Relaxed structures: GaSb/In0.0625Al0.9375As on In0.535Al0.465As(001)

Each layer is strained to the substrate's lattice, and an alloy is one quasirandom cell.

Bulk GaSb, strained in its (001) plane (GaSb), relaxed in r2SCAN+rVV10:
{"group": "I-4m2", "cell": {"a": 4.166, "c": 6.299}, "sites": [["Ga", "2d", 0, 0.5, 0.75], ["Sb", "2b", 0, 0, 0.5]]}

Bulk In0.0625Al0.9375As, strained in its (001) plane (In0.0625Al0.9375As), relaxed in r2SCAN+rVV10:
{"group": "P-4m2", "cell": {"a": 8.331, "c": 10.969}, "sites": [["Al", "1b", 0.5, 0.5, 0], ["Al", "1c", 0.5, 0.5, 0.5], ["Al", "1d", 0, 0, 0.5], ["Al", "2g", 0, 0.5, 0.4995], ["Al", "2g", 0, 0.5, 0.9998], ["Al", "8l", 0.2517, 0.2518, 0.2522], ["As", "4j", 0, 0.2499, 0.3749], ["As", "4j", 0, 0.2617, 0.8672], ["As", "4k", 0.25, 0.5, 0.1252], ["As", "4k", 0.2513, 0.5, 0.6228], ["In", "1a", 0, 0, 0]]}

A superlattice of the two layers (22 Al, 24 As, 24 Ga, 2 In and 24 Sb atoms), relaxed in r2SCAN:
96
Lattice="8.3311 0 0 0 8.3311 0 0 0 35.3822" pbc="T T T"
Ga 0 0 0.772
Ga 4.166 0 0.787
Ga 0 4.166 0.78
Ga 4.166 4.166 0.826
Sb 2.079 0 2.359
Sb 6.252 0 2.359
Sb 2.071 4.166 2.375
Sb 6.26 4.166 2.375
Ga 2.079 2.079 3.937
Ga 6.252 2.079 3.937
Ga 2.079 6.252 3.937
Ga 6.252 6.252 3.937
Sb 0 2.08 5.514
Sb 4.166 2.082 5.508
Sb 4.166 6.249 5.508
Sb 0 6.251 5.514
Ga 0 0 7.086
Ga 4.166 0 7.085
Ga 0 4.166 7.085
Ga 4.166 4.166 7.085
Sb 2.081 0 8.657
Sb 6.251 0 8.657
Sb 2.082 4.166 8.661
Sb 6.249 4.166 8.661
Ga 2.079 2.08 10.234
Ga 6.252 2.08 10.234
Ga 2.079 6.251 10.234
Ga 6.252 6.251 10.234
Sb 0 2.082 11.816
Sb 4.166 2.071 11.798
Sb 0 6.249 11.816
Sb 4.166 6.26 11.798
Ga 4.166 4.166 13.345
Ga 0 0 13.397
Ga 4.166 0 13.391
Ga 0 4.166 13.394
Sb 2.108 4.166 14.937
Sb 6.223 4.166 14.937
Sb 2.086 0 14.971
Sb 6.245 0 14.971
Ga 2.109 2.097 16.528
Ga 6.222 2.097 16.528
Ga 2.109 6.234 16.528
Ga 6.222 6.234 16.528
Sb 0 2.176 18.048
Sb 0 6.156 18.048
Sb 4.166 2.08 18.143
Sb 4.166 6.251 18.142
In 0 0 19.72
Al 4.166 4.166 19.747
Al 4.166 0 19.758
Al 0 4.166 19.751
As 2.084 4.166 21.122
As 6.248 4.166 21.122
As 2.17 0 21.2
As 6.161 0 21.2
Al 2.096 2.095 22.512
Al 6.236 2.095 22.512
Al 2.096 6.236 22.512
Al 6.236 6.236 22.512
As 0 2.082 23.855
As 4.166 2.094 23.877
As 0 6.249 23.855
As 4.166 6.238 23.877
Al 0 0 25.223
Al 4.166 0 25.226
Al 0 4.166 25.219
Al 4.166 4.166 25.222
As 2.082 0 26.589
As 6.249 0 26.589
As 2.093 4.166 26.566
As 6.238 4.166 26.566
Al 2.098 2.096 27.933
Al 6.233 2.096 27.933
Al 2.098 6.235 27.933
Al 6.233 6.235 27.933
As 0 2.178 29.24
As 0 6.154 29.24
As 4.166 2.082 29.321
As 4.166 6.249 29.321
In 0 0 30.702
Al 4.166 0 30.696
Al 0 4.166 30.688
Al 4.166 4.166 30.689
As 2.084 4.166 32.058
As 6.247 4.166 32.058
As 2.185 0 32.154
As 6.146 0 32.154
Al 2.101 2.103 33.451
Al 6.23 2.103 33.451
Al 2.101 6.228 33.451
Al 6.23 6.228 33.451
As 0 2.085 34.778
As 4.166 2.106 34.821
As 0 6.246 34.778
As 4.166 6.226 34.821
